Relaxed structures: Ba3Zn2P4

In Ba3Zn2P4, every Ba atom was replaced by Ca or Sr. Each began in the structure of Ba3Zn2P4, and the atoms and the lattice relaxed within its symmetry.

Ba3Zn2P4 (C2/m), relaxed in r2SCAN (our DFT code):
{"group": "C2/m", "cell": {"a": 16.577, "b": 4.368, "c": 7.042, "beta": 113.84}, "sites": [["Ba", "2a", 0, 0, 0], ["Ba", "4i", 0.1446, 0, 0.5793], ["P", "4i", 0.0127, 0.5, 0.6691], ["P", "4i", 0.2058, 0, 0.1533], ["Zn", "4i", 0.1704, 0.5, 0.9583]]}

Ba3Zn2P4 (C2/m), relaxed in GAM (VASP):
{"group": "C2/m", "cell": {"a": 17.008, "b": 4.301, "c": 7.134, "beta": 108.94}, "sites": [["Ba", "2a", 0, 0, 0], ["Ba", "4i", 0.1364, 0, 0.5751], ["P", "4i", 0.0086, 0.5, 0.6566], ["P", "4i", 0.2034, 0, 0.1699], ["Zn", "4i", 0.193, 0.5, 0.9998]]}

Ca3Zn2P4 (C2/m), relaxed in PBEsol (our DFT code):
{"group": "C2/m", "cell": {"a": 14.875, "b": 4.003, "c": 6.436, "beta": 112.68}, "sites": [["Ca", "2a", 0, 0, 0], ["Ca", "4i", 0.1421, 0, 0.5749], ["P", "4i", 0.0054, 0.5, 0.6785], ["P", "4i", 0.207, 0, 0.201], ["Zn", "4i", 0.1705, 0.5, 0.9721]]}

Ca3Zn2P4 (C2/m), relaxed in GAM (VASP):
{"group": "C2/m", "cell": {"a": 15.149, "b": 4.054, "c": 6.545, "beta": 112.75}, "sites": [["Ca", "2a", 0, 0, 0], ["Ca", "4i", 0.1399, 0, 0.5712], ["P", "4i", 0.0084, 0.5, 0.6726], ["P", "4i", 0.2055, 0, 0.1995], ["Zn", "4i", 0.177, 0.5, 0.9755]]}

Sr3Zn2P4 (C2/m), relaxed in r2SCAN (our DFT code):
{"group": "C2/m", "cell": {"a": 15.794, "b": 4.197, "c": 6.751, "beta": 112.92}, "sites": [["P", "4i", 0.0101, 0.5, 0.6747], ["P", "4i", 0.2061, 0, 0.1782], ["Sr", "2a", 0, 0, 0], ["Sr", "4i", 0.1432, 0, 0.5757], ["Zn", "4i", 0.1711, 0.5, 0.9661]]}

Sr3Zn2P4 (C2/m), relaxed in GAM (VASP):
{"group": "C2/m", "cell": {"a": 15.958, "b": 4.209, "c": 6.779, "beta": 112.03}, "sites": [["P", "4i", 0.0106, 0.5, 0.6685], ["P", "4i", 0.2046, 0, 0.1816], ["Sr", "2a", 0, 0, 0], ["Sr", "4i", 0.1399, 0, 0.5762], ["Zn", "4i", 0.1788, 0.5, 0.9763]]}

Sr3Zn2P4 (C2/m), held on the lattice of Ba3Zn2P4, relaxed in r2SCAN (our DFT code):
{"group": "C2/m", "cell": {"a": 16.579, "b": 4.367, "c": 7.043, "beta": 113.84}, "sites": [["P", "4i", 0.0124, 0.5, 0.6726], ["P", "4i", 0.2054, 0, 0.1677], ["Sr", "2a", 0, 0, 0], ["Sr", "4i", 0.1406, 0, 0.5823], ["Zn", "4i", 0.1738, 0.5, 0.9642]]}

Sr3Zn2P4 (C2/m), held on the lattice of Ba3Zn2P4, relaxed in PBEsol (our DFT code):
{"group": "C2/m", "cell": {"a": 16.326, "b": 4.309, "c": 6.934, "beta": 113.77}, "sites": [["P", "4i", 0.0114, 0.5, 0.6738], ["P", "4i", 0.2054, 0, 0.1693], ["Sr", "2a", 0, 0, 0], ["Sr", "4i", 0.1421, 0, 0.5839], ["Zn", "4i", 0.1718, 0.5, 0.9638]]}

Sr3Zn2P4 (C2/m), held on the lattice of Ba3Zn2P4, relaxed in GAM (VASP):
{"group": "C2/m", "cell": {"a": 17.007, "b": 4.301, "c": 7.134, "beta": 108.96}, "sites": [["P", "4i", 0.0091, 0.5, 0.6601], ["P", "4i", 0.2028, 0, 0.1803], ["Sr", "2a", 0, 0, 0], ["Sr", "4i", 0.1278, 0, 0.5682], ["Zn", "4i", 0.1987, 0.5, 0.0105]]}
